Relaxed surfaces of Ba2LaFe2O6F (P4/nmm)

Miller indices refer to the conventional cell with roughly a = 4.0 Å, c = 21.7 Å. A slab's termination, or an adsorbate's site, needn't be the most stable one. Unless it was free, the lattice is the bulk crystal's, which may come from another functional.

A (001) slab (8 Ba, 4 F, 8 Fe, 4 La and 24 O atoms), relaxed in r2SCAN+U:
48
Lattice="5.6021 0 0 0 5.602 0 0 0 35.4847" pbc="T T F"
F 0 1.4 8.042
F 2.801 4.201 8.042
Ba 2.801 1.4 8.63
Ba 0 4.201 8.63
O 1.401 0 10.389
O 4.202 0 10.389
O 1.401 2.801 10.389
O 4.202 2.801 10.389
Fe 0 1.4 10.684
Fe 2.801 4.201 10.684
Ba 2.801 1.4 12.536
Ba 0 4.201 12.536
O 0 1.4 12.603
O 2.801 4.201 12.603
Fe 0 1.4 14.587
Fe 2.801 4.201 14.587
O 1.401 0 14.767
O 4.202 0 14.767
O 1.401 2.801 14.767
O 4.202 2.801 14.767
La 2.801 1.4 16.333
La 0 4.201 16.333
O 0 1.4 16.817
O 2.801 4.201 16.817
O 2.801 1.4 18.668
O 0 4.201 18.668
La 0 1.4 19.152
La 2.801 4.201 19.152
O 1.401 0 20.717
O 4.202 0 20.717
O 1.401 2.801 20.717
O 4.202 2.801 20.717
Fe 2.801 1.4 20.898
Fe 0 4.201 20.898
Ba 0 1.4 22.949
O 2.801 1.4 22.882
O 0 4.201 22.882
Ba 2.801 4.201 22.949
Fe 2.801 1.4 24.801
Fe 0 4.201 24.801
O 1.401 0 25.095
O 4.202 0 25.095
O 1.401 2.801 25.095
O 4.202 2.801 25.095
Ba 0 1.4 26.855
Ba 2.801 4.201 26.855
F 2.801 1.4 27.442
F 0 4.201 27.442

A (101) slab (24 Ba, 12 F, 24 Fe, 12 La and 72 O atoms), relaxed in r2SCAN+U:
144
Lattice="7.9225 0 0 3.9614 22.0954 0 0 0 28.1805" pbc="T T F"
O 2.97 3.257 7.802
O 6.931 3.257 7.802
Fe 0.991 3.699 8.051
Fe 4.953 3.699 8.051
O 0.99 5.5 8.379
O 4.951 5.5 8.379
O 2.971 7.603 8.748
O 6.932 7.603 8.748
Fe 4.952 7.39 8.79
Fe 8.913 7.39 8.79
F 6.932 20.721 9.462
F 10.893 20.721 9.462
Ba 2.971 1.214 9.561
Ba 6.932 1.214 9.561
O 4.952 9.572 9.579
O 8.913 9.572 9.578
O 2.971 13.249 9.6
O 6.932 13.249 9.6
La 4.951 11.814 9.698
La 8.913 11.814 9.698
O 0.99 2.913 9.823
O 4.951 2.913 9.823
Ba 2.971 5.079 10.224
Ba 6.932 5.079 10.224
Ba 4.952 15.692 10.177
Ba 8.913 15.692 10.177
O 6.932 17.584 10.434
O 10.893 17.584 10.434
O 4.951 7.096 10.692
O 8.913 7.096 10.692
Ba 4.952 19.516 10.7
Ba 8.913 19.516 10.7
La 2.971 8.776 10.9
La 6.932 8.776 10.9
F 0.99 0.195 11.398
F 4.951 0.195 11.398
O 2.971 11.119 11.417
O 6.933 11.119 11.417
O 4.952 13.148 11.674
O 8.913 13.148 11.674
Fe 2.971 13.261 11.704
Fe 6.932 13.261 11.704
O 2.971 2.535 11.805
O 6.932 2.535 11.805
Fe 0.99 2.838 11.909
Fe 4.951 2.838 11.909
O 2.971 15.214 11.967
O 6.932 15.214 11.967
O 0.99 4.699 12.241
O 4.951 4.698 12.241
Fe 6.932 17.121 12.332
Fe 10.893 17.121 12.332
O 4.951 17.391 12.409
O 8.913 17.391 12.409
Fe 4.951 6.65 12.591
Fe 8.913 6.65 12.591
O 2.971 6.841 12.617
O 6.932 6.841 12.617
F 6.932 19.832 12.866
F 10.893 19.832 12.866
O 4.951 8.847 13.079
O 8.913 8.847 13.079
La 4.951 11.175 13.428
La 8.913 11.175 13.428
Ba 2.971 0.44 13.473
Ba 6.932 0.44 13.473
O 2.971 12.817 13.624
O 6.932 12.817 13.624
O 0.99 2.209 13.797
O 4.951 2.209 13.797
Ba 4.951 14.957 14.018
Ba 8.913 14.957 14.018
Ba 2.971 4.298 14.162
Ba 6.932 4.298 14.162
O 6.932 17.046 14.384
O 10.893 17.046 14.384
O 4.951 6.438 14.556
O 8.913 6.438 14.556
Ba 4.951 18.815 14.707
Ba 8.913 18.815 14.707
La 2.971 8.079 14.752
La 6.932 8.079 14.752
O 2.971 10.408 15.101
O 6.932 10.408 15.101
F 4.951 21.519 15.314
F 8.913 21.519 15.314
O 4.951 12.414 15.563
O 8.913 12.414 15.563
Fe 2.971 12.605 15.59
Fe 6.932 12.605 15.59
O 2.971 1.863 15.772
O 6.932 1.863 15.772
Fe 0.99 2.134 15.849
Fe 4.951 2.134 15.849
O 2.971 14.556 15.94
O 6.932 14.556 15.94
O 0.99 4.041 16.214
O 4.951 4.041 16.214
Fe 2.971 16.417 16.271
Fe 6.932 16.417 16.271
O 4.951 16.72 16.376
O 8.913 16.72 16.376
Fe 4.951 5.993 16.477
Fe 8.913 5.993 16.477
O 2.971 6.107 16.507
O 6.932 6.107 16.507
O 4.951 8.136 16.764
O 8.912 8.136 16.764
F 6.932 19.06 16.783
F 10.893 19.06 16.783
La 4.951 10.478 17.281
La 8.912 10.478 17.281
O 2.971 12.158 17.488
O 6.932 12.158 17.488
Ba 6.932 21.834 17.48
Ba 10.893 21.834 17.48
O 0.99 1.67 17.747
O 4.951 1.67 17.747
Ba 2.971 3.563 18.004
Ba 6.932 3.563 18.004
Ba 4.951 14.175 17.956
Ba 8.912 14.175 17.956
O 2.971 16.342 18.357
O 6.932 16.342 18.357
La 2.971 7.44 18.482
La 6.932 7.44 18.482
O 4.951 6.005 18.581
O 8.912 6.005 18.581
O 2.97 9.683 18.602
O 6.932 9.683 18.602
Ba 4.952 18.041 18.62
Ba 8.913 18.041 18.62
F 4.951 20.629 18.719
F 8.913 20.629 18.719
O 4.951 11.651 19.433
O 8.912 11.651 19.433
Fe 2.97 11.864 19.391
Fe 6.932 11.864 19.391
O 2.971 13.755 19.802
O 6.932 13.755 19.802
Fe 2.97 15.556 20.129
Fe 6.931 15.556 20.129
O 4.952 15.998 20.378
O 8.914 15.998 20.378

A (100) slab (24 Ba, 12 F, 24 Fe, 12 La and 72 O atoms), relaxed in r2SCAN+U:
144
Lattice="7.9225 0 0 0 21.7374 0 0 0 25.7031" pbc="T T F"
O 2.971 3.584 7.704
O 6.932 3.583 7.704
O 2.97 13.754 7.832
O 6.931 13.754 7.832
Fe 0.99 3.986 7.874
Fe 4.952 3.986 7.874
O 0.99 5.836 7.872
O 4.952 5.836 7.872
O 2.971 7.993 7.881
O 6.932 7.993 7.881
O 2.971 18.171 7.909
O 6.932 18.171 7.909
Fe 0.99 7.731 7.964
Fe 4.951 7.731 7.964
Ba 0.99 16.101 8.036
Ba 4.951 16.101 8.036
Ba 0.99 19.876 7.988
Ba 4.951 19.876 7.988
La 0.989 12.316 8.169
La 4.951 12.316 8.169
F 0.99 0.636 8.301
F 4.952 0.636 8.301
O 0.99 10.118 8.419
O 4.952 10.118 8.419
Ba 2.971 1.715 9.662
Ba 6.932 1.715 9.662
O 0.99 3.586 9.761
O 4.952 3.586 9.761
Ba 2.971 5.705 9.757
Ba 6.932 5.705 9.757
La 2.97 9.502 9.807
La 6.931 9.502 9.807
O 2.97 16.024 9.829
O 6.932 16.024 9.829
O 0.99 7.818 9.886
O 4.952 7.818 9.886
O 0.99 13.954 9.91
Fe 2.971 14.045 9.936
O 4.951 13.954 9.91
Fe 6.932 14.045 9.936
Fe 2.971 17.95 9.935
Fe 6.932 17.95 9.935
O 0.99 18.184 9.914
O 4.951 18.184 9.914
F 2.971 20.494 9.895
F 6.932 20.494 9.895
O 2.97 11.92 9.959
O 6.931 11.92 9.959
F 0.99 1.024 11.835
F 4.951 1.024 11.835
O 2.971 3.478 11.766
O 6.932 3.478 11.766
Fe 0.99 3.805 11.763
Fe 4.952 3.805 11.763
O 0.99 5.704 11.822
O 4.952 5.704 11.822
Fe 0.99 7.678 11.828
Fe 4.952 7.678 11.828
O 2.971 7.884 11.83
O 6.932 7.884 11.83
O 2.97 13.942 11.892
O 6.932 13.942 11.892
O 2.971 18.211 11.919
O 6.932 18.211 11.919
O 0.991 9.938 11.987
O 4.952 9.938 11.987
La 0.991 12.286 11.971
La 4.953 12.286 11.971
Ba 0.99 16.112 11.956
Ba 4.951 16.112 11.956
Ba 0.99 20.019 11.953
Ba 4.951 20.019 11.953
Ba 2.971 5.625 13.748
Ba 6.932 5.625 13.748
La 2.97 9.452 13.732
La 6.931 9.452 13.732
O 2.97 11.8 13.716
O 6.931 11.8 13.716
Ba 2.971 1.719 13.75
Ba 6.932 1.719 13.75
O 0.99 3.526 13.784
O 4.952 3.526 13.784
O 0.99 7.795 13.811
O 4.952 7.795 13.811
O 0.99 13.853 13.873
O 4.951 13.853 13.873
Fe 2.971 14.059 13.875
Fe 6.932 14.059 13.875
O 2.97 16.034 13.881
O 6.932 16.034 13.881
Fe 2.971 17.933 13.94
Fe 6.932 17.933 13.94
O 0.99 18.259 13.937
O 4.951 18.259 13.937
F 2.971 20.713 13.868
F 6.932 20.713 13.868
O 0.991 9.818 15.745
O 4.952 9.818 15.745
F 0.99 1.244 15.808
F 4.951 1.244 15.808
O 2.971 3.553 15.789
O 6.932 3.553 15.789
Fe 0.99 3.787 15.769
Fe 4.952 3.787 15.769
Fe 0.99 7.693 15.767
Fe 4.952 7.693 15.767
O 2.971 7.783 15.793
O 6.932 7.783 15.793
O 2.971 13.92 15.817
O 6.932 13.92 15.817
O 0.99 5.713 15.874
O 4.952 5.713 15.874
La 0.991 12.236 15.896
La 4.952 12.236 15.896
Ba 0.99 16.033 15.947
Ba 4.951 16.033 15.947
O 2.971 18.151 15.942
O 6.932 18.151 15.942
Ba 0.99 20.022 16.041
Ba 4.951 20.022 16.041
O 2.97 11.619 17.284
O 6.932 11.619 17.284
F 2.97 21.101 17.402
F 6.932 21.101 17.402
La 2.971 9.422 17.534
La 6.933 9.422 17.534
Ba 2.971 1.861 17.715
Ba 6.932 1.861 17.715
Ba 2.971 5.636 17.667
Ba 6.932 5.636 17.667
Fe 2.971 14.006 17.739
Fe 6.932 14.006 17.739
O 0.99 3.567 17.794
O 4.952 3.567 17.794
O 0.99 13.745 17.822
O 4.951 13.745 17.822
O 2.971 15.901 17.831
O 6.932 15.901 17.831
Fe 2.971 17.751 17.829
Fe 6.932 17.751 17.829
O 0.991 7.984 17.871
O 4.952 7.984 17.871
O 0.99 18.154 18
O 4.951 18.154 18

A (112) slab (16 Ba, 8 F, 16 Fe, 8 La and 48 O atoms), relaxed in r2SCAN+U with the first 38 atoms held:
96
Lattice="5.602 0 0 0 22.4477 0 0 0 26.6498" pbc="T T F"
O 1.4 13.401 11.414
Ba 4.201 13.477 11.434
Ba 4.201 2.679 11.544
O 1.4 2.755 11.563
Fe 1.4 15.251 11.891
Fe 1.4 4.677 12.059
O 0 10.958 12.231
O 2.801 10.958 12.231
O 0 0.255 12.365
O 2.801 0.255 12.365
Ba 4.201 17.278 12.414
La 4.201 6.364 12.493
O 1.4 6.831 12.614
F 1.4 17.959 12.589
O 4.201 8.626 13.076
F 4.201 19.946 13.101
La 1.4 9.093 13.197
O 0 15.202 13.325
O 2.801 15.202 13.325
Ba 1.4 20.626 13.277
O 0 4.499 13.459
O 2.801 4.499 13.459
Fe 4.201 10.78 13.632
Fe 4.201 0.206 13.799
O 4.201 12.702 14.127
Ba 1.4 12.778 14.146
Ba 1.4 1.98 14.256
O 4.201 2.056 14.276
Fe 4.201 14.552 14.604
Fe 4.201 3.978 14.771
O 0 10.259 14.943
O 2.801 10.259 14.943
Ba 1.4 16.579 15.126
O 0 22.004 15.078
O 2.801 22.004 15.078
La 1.4 5.665 15.206
O 4.201 6.132 15.326
F 4.201 17.26 15.301
O 5.536 16.679 8.113
O 2.842 5.928 8.28
O 5.567 5.96 8.296
O 4.047 14.189 8.497
Fe 4.147 12.326 8.582
Fe 4.201 1.514 8.693
O 4.209 3.285 8.662
Ba 1.402 3.737 8.694
Ba 1.336 14.179 8.719
Fe 4.329 15.937 9.219
Fe 4.2 5.62 9.347
O 2.801 11.448 9.464
O 0.03 11.707 9.477
O 0.027 0.878 9.608
O 2.767 0.884 9.604
Ba 1.291 18.057 9.661
La 1.419 7.075 9.862
F 4.191 18.678 10.136
O 4.122 7.469 10.285
O 2.733 15.979 10.369
O 1.278 9.252 10.644
La 4.244 9.735 10.623
F 1.36 20.545 10.597
Ba 4.192 21.242 10.622
O 2.838 5.087 10.725
O 5.561 5.12 10.73
O 5.588 15.798 10.672
Fe 1.405 11.339 10.8
Fe 1.397 0.899 11.062
F 1.402 19.221 15.797
O 1.368 7.801 15.922
O 2.839 14.6 15.945
La 4.209 8.497 15.986
Ba 4.199 19.877 15.992
O 2.85 3.738 16.124
O 5.514 3.817 16.242
O 5.576 14.561 16.274
Fe 1.403 10.273 16.382
Fe 1.397 21.973 16.536
O 1.422 12.124 16.757
Ba 4.199 1.055 16.991
O 1.389 1.427 17.039
Ba 4.162 11.935 17.246
Fe 1.566 13.933 17.199
Fe 1.424 3.324 17.402
O 2.737 9.577 17.602
O 0.03 9.7 17.6
O 0.104 21.31 17.613
O 2.689 21.313 17.615
La 4.137 5.146 17.668
F 1.457 16.951 17.81
Ba 4.094 15.967 17.906
O 1.636 5.293 17.969
O 4.587 7.177 18.116
La 1.274 7.896 18.283
F 4.188 18.598 18.419
O 2.668 14.041 18.626
Ba 1.396 19.381 18.581

A (112) slab (16 Ba, 8 F, 16 Fe, 8 La and 48 O atoms), relaxed in r2SCAN+U with the first 38 atoms held:
96
Lattice="5.602 0 0 0 22.4477 0 0 0 26.6498" pbc="T T F"
O 1.4 13.401 11.414
Ba 4.201 13.477 11.434
Ba 4.201 2.679 11.544
O 1.4 2.755 11.563
Fe 1.4 15.251 11.891
Fe 1.4 4.677 12.059
O 0 10.958 12.231
O 2.801 10.958 12.231
O 0 0.255 12.365
O 2.801 0.255 12.365
Ba 4.201 17.278 12.414
La 4.201 6.364 12.493
O 1.4 6.831 12.614
F 1.4 17.959 12.589
O 4.201 8.626 13.076
F 4.201 19.946 13.101
La 1.4 9.093 13.197
O 0 15.202 13.325
O 2.801 15.202 13.325
Ba 1.4 20.626 13.277
O 0 4.499 13.459
O 2.801 4.499 13.459
Fe 4.201 10.78 13.632
Fe 4.201 0.206 13.799
O 4.201 12.702 14.127
Ba 1.4 12.778 14.146
Ba 1.4 1.98 14.256
O 4.201 2.056 14.276
Fe 4.201 14.552 14.604
Fe 4.201 3.978 14.771
O 0 10.259 14.943
O 2.801 10.259 14.943
Ba 1.4 16.579 15.126
O 0 22.004 15.078
O 2.801 22.004 15.078
La 1.4 5.665 15.206
O 4.201 6.132 15.326
F 4.201 17.26 15.301
O 5.548 16.663 8.116
O 2.828 5.918 8.279
O 5.583 5.95 8.296
O 4.043 14.186 8.503
Fe 4.144 12.322 8.585
Fe 4.201 1.525 8.697
O 4.21 3.303 8.692
Ba 1.402 3.722 8.704
Ba 1.333 14.195 8.712
Fe 4.328 15.938 9.221
Fe 4.202 5.606 9.339
O 2.801 11.432 9.462
O 0.027 11.699 9.477
O 0.028 0.888 9.604
O 2.767 0.894 9.601
Ba 1.291 18.064 9.668
La 1.421 7.068 9.852
F 4.188 18.67 10.125
O 4.122 7.465 10.287
O 2.73 15.977 10.367
La 4.245 9.731 10.619
F 1.36 20.554 10.577
Ba 4.191 21.241 10.63
O 2.833 5.09 10.746
O 5.567 5.123 10.75
O 1.279 9.246 10.662
O 5.586 15.793 10.674
Fe 1.405 11.34 10.797
Fe 1.397 0.888 11.072
F 1.407 19.191 15.773
O 2.836 14.578 15.942
La 4.185 8.514 16.018
Ba 4.204 19.861 16.025
O 2.807 3.761 16.14
O 1.426 7.713 16.065
O 5.564 3.835 16.293
O 5.565 14.542 16.273
Fe 1.4 10.33 16.376
Fe 1.406 21.956 16.595
O 1.407 12.147 16.767
Ba 4.208 0.823 17.14
O 1.409 1.456 17.193
Ba 4.157 12.021 17.234
Fe 1.563 13.964 17.21
Fe 1.437 3.293 17.349
O 2.733 9.607 17.632
O 0.012 9.717 17.621
La 4.121 5.148 17.749
O 0.059 21.236 17.679
O 2.752 21.238 17.681
F 1.426 16.87 17.805
Ba 4.104 15.994 17.91
O 4.596 7.152 18.164
O 1.719 4.913 18.301
La 1.256 8.068 18.378
F 4.163 18.515 18.452
O 2.695 14.005 18.617
Ba 1.406 19.385 18.611

A (112) slab (16 Ba, 8 F, 16 Fe, 8 La and 48 O atoms), relaxed in r2SCAN+U with the first 36 atoms held:
96
Lattice="5.602 0 0 0 22.4477 0 0 0 26.6498" pbc="T T F"
Ba 4.201 4.077 11.409
O 1.4 4.153 11.429
Fe 1.4 16.649 11.757
Fe 1.4 6.075 11.924
O 0 12.356 12.097
O 2.801 12.356 12.097
O 0 1.653 12.231
O 2.801 1.653 12.231
Ba 4.201 18.677 12.279
La 4.201 7.762 12.359
O 1.4 8.229 12.48
F 1.4 19.357 12.455
O 4.201 10.024 12.942
F 4.201 21.344 12.967
La 1.4 10.492 13.063
Ba 1.4 22.025 13.142
O 0 16.6 13.191
O 2.801 16.6 13.191
O 0 5.897 13.325
O 2.801 5.897 13.325
Fe 4.201 12.178 13.497
Fe 4.201 1.604 13.665
O 4.201 14.1 13.993
Ba 1.4 14.176 14.012
Ba 1.4 3.378 14.122
O 4.201 3.454 14.142
Fe 4.201 15.95 14.469
Fe 4.201 5.376 14.637
O 0 11.657 14.809
O 2.801 11.657 14.809
O 0 0.954 14.943
O 2.801 0.954 14.943
Ba 1.4 17.977 14.992
La 1.4 7.063 15.072
O 4.201 7.53 15.192
F 4.201 18.658 15.167
O 4.243 15.623 8.005
O 2.468 7.344 8.195
O 4.279 5.05 8.431
Fe 4.242 13.786 8.443
Fe 4.227 3.169 8.592
Ba 1.41 4.874 8.686
Ba 1.431 15.312 8.662
Fe 3.988 6.843 9.188
O 0.017 12.938 9.313
O 2.798 13.083 9.341
Fe 4.226 17.002 9.282
O 0.055 2.393 9.477
O 2.76 2.462 9.479
Ba 1.416 19.548 9.745
La 1.359 8.472 9.811
O 4.355 8.846 9.922
F 4.195 20.114 9.902
O 2.713 17.346 10.307
O 0.109 17.384 10.331
Ba 4.201 0.354 10.424
O 0.054 6.537 10.423
F 1.404 21.94 10.418
O 1.543 10.687 10.479
La 4.162 11.107 10.462
O 2.845 6.52 10.682
Fe 1.4 12.708 10.689
Fe 1.401 2.309 10.922
O 1.378 14.83 11.146
Ba 4.196 14.74 11.517
O 1.307 9.267 15.636
F 1.408 20.642 15.577
O 0.027 15.931 15.806
O 2.783 15.95 15.809
O 0.044 5.233 15.9
La 4.246 9.846 15.853
Ba 4.208 21.284 15.878
O 2.856 5.062 16.117
Fe 1.427 11.646 16.221
Fe 1.412 0.897 16.363
O 1.437 13.497 16.507
O 1.4 2.787 16.801
Ba 4.229 2.508 17.071
Ba 4.216 13.494 17.184
Fe 1.413 15.317 17.187
Fe 1.222 4.654 17.269
O 2.695 10.992 17.368
O 0.138 11.144 17.371
O 0.146 0.246 17.452
O 2.677 0.258 17.458
La 4.202 6.444 17.63
O 1.682 6.955 17.629
F 1.389 18.361 17.614
Ba 4.212 17.267 17.77
O 4.65 8.642 17.974
La 1.294 9.18 18.133
O 0.12 15.303 18.347
F 4.189 20.005 18.268
O 2.702 15.311 18.35
O 5.427 4.65 18.48
Ba 1.414 20.744 18.456

A (102) slab (24 Ba, 12 F, 24 Fe, 12 La and 72 O atoms), relaxed in r2SCAN+U with the first 76 atoms held:
144
Lattice="7.9225 0 0 0.0002 23.1361 0 0 0 30.1428" pbc="T T F"
Ba 0.99 14.772 12.205
Ba 4.952 14.772 12.205
O 0.99 3.691 12.382
O 4.951 3.691 12.382
O 2.971 10.065 12.597
O 6.932 10.065 12.597
O 2.971 16.785 12.938
O 6.932 16.785 12.938
Ba 2.971 22.387 12.872
Ba 6.932 22.387 12.872
Fe 0.99 5.555 13.062
Fe 4.951 5.555 13.062
O 2.971 5.722 13.123
O 6.932 5.722 13.123
O 0.99 11.988 13.298
O 4.951 11.988 13.298
Fe 2.971 12.155 13.359
Fe 6.932 12.155 13.359
O 0.99 0.926 13.483
O 4.951 0.926 13.483
Ba 0.99 18.46 13.549
Ba 4.952 18.46 13.549
O 0.99 7.645 13.824
O 4.951 7.645 13.824
O 2.971 14.019 14.039
O 6.932 14.019 14.039
Ba 2.971 2.939 14.216
Ba 6.932 2.939 14.216
F 0.99 21.048 14.492
F 4.952 21.048 14.492
La 0.99 9.84 14.624
La 4.951 9.84 14.624
Fe 2.971 15.815 14.693
Fe 6.932 15.815 14.693
O 0.99 16.106 14.799
O 4.951 16.106 14.799
O 0.99 5.044 14.984
O 4.951 5.044 14.984
O 2.971 11.31 15.159
O 6.932 11.31 15.159
O 2.971 0.248 15.344
O 6.932 0.248 15.344
Fe 0.99 0.539 15.45
Fe 4.951 0.539 15.45
La 2.971 6.514 15.519
La 6.932 6.514 15.519
F 2.971 18.442 15.65
F 6.932 18.442 15.65
Ba 0.99 13.415 15.927
Ba 4.951 13.415 15.927
O 0.99 2.334 16.104
O 4.951 2.334 16.104
O 2.971 8.709 16.319
O 6.932 8.709 16.319
Ba 2.971 21.03 16.594
Ba 6.932 21.03 16.594
O 2.971 15.428 16.66
O 6.932 15.428 16.66
Fe 0.99 4.199 16.784
Fe 4.951 4.199 16.784
O 2.971 4.365 16.844
O 6.932 4.365 16.844
O 0.99 10.632 17.02
O 4.951 10.632 17.02
Fe 2.971 10.798 17.081
Fe 6.932 10.798 17.081
O 0.99 22.705 17.204
O 4.951 22.705 17.204
Ba 0.99 17.103 17.271
Ba 4.951 17.103 17.271
O 0.99 6.289 17.545
O 4.951 6.289 17.545
O 2.971 12.663 17.76
O 6.932 12.663 17.76
Ba 2.971 1.582 17.938
Ba 6.932 1.582 17.938
O 2.972 3.022 7.717
O 6.933 3.022 7.717
Fe 0.989 3.458 8.035
Fe 4.951 3.458 8.035
O 0.991 5.168 8.659
O 4.952 5.168 8.659
Ba 2.971 0.826 9.186
Ba 6.932 0.826 9.186
Fe 0.99 6.938 9.42
Fe 4.951 6.938 9.42
O 2.971 7.142 9.419
O 6.933 7.142 9.419
O 0.99 2.411 9.651
O 4.952 2.411 9.651
Ba 2.971 4.41 10.462
Ba 6.932 4.41 10.462
O 0.99 8.927 10.535
O 4.952 8.927 10.535
F 0.99 22.891 10.689
F 4.952 22.891 10.689
La 0.99 11.057 11.099
La 4.951 11.057 11.099
O 0.99 6.292 11.244
O 4.952 6.292 11.244
O 2.971 12.587 11.319
O 6.932 12.587 11.319
O 2.971 1.713 11.567
O 6.932 1.713 11.567
Fe 0.99 1.889 11.752
Fe 4.951 1.889 11.752
La 2.971 7.87 11.757
La 6.932 7.87 11.757
F 2.971 19.872 12.415
F 6.932 19.872 12.415
F 0.99 19.618 17.728
F 4.951 19.618 17.728
La 0.99 8.484 18.386
La 4.951 8.484 18.386
Fe 2.971 14.464 18.391
Fe 6.932 14.464 18.391
O 0.99 14.641 18.576
O 4.951 14.641 18.576
O 0.99 3.767 18.824
O 4.951 3.767 18.824
O 2.971 10.062 18.899
O 6.932 10.062 18.899
La 2.971 5.297 19.044
La 6.932 5.297 19.044
F 2.971 16.599 19.454
F 6.932 16.599 19.454
O 2.971 7.427 19.608
O 6.932 7.427 19.608
Ba 0.99 11.944 19.681
Ba 4.952 11.944 19.681
O 2.97 13.943 20.492
O 6.932 13.943 20.492
O 0.99 9.212 20.724
O 4.951 9.212 20.724
Fe 2.971 9.416 20.723
Fe 6.932 9.416 20.723
Ba 0.99 15.528 20.957
Ba 4.951 15.528 20.957
O 2.97 11.186 21.484
O 6.931 11.186 21.484
Fe 2.971 12.896 22.107
Fe 6.933 12.896 22.107
O 0.989 13.332 22.426
O 4.951 13.332 22.426
